Relaxed crystal structures

Ce4BiN2Te (P4mm), relaxed in PBE:
{"group": "P4mm", "cell": {"a": 4.672, "c": 9.233}, "sites": [["Ce", "2c", 0.5, 0, 0], ["N", "1a", 0, 0, 0.0855], ["Ce", "1a", 0, 0, 0.3295], ["Te", "1a", 0, 0, 0.6958], ["N", "1b", 0.5, 0.5, 0.9057], ["Ce", "1b", 0.5, 0.5, 0.6664], ["Bi", "1b", 0.5, 0.5, 0.299]]}
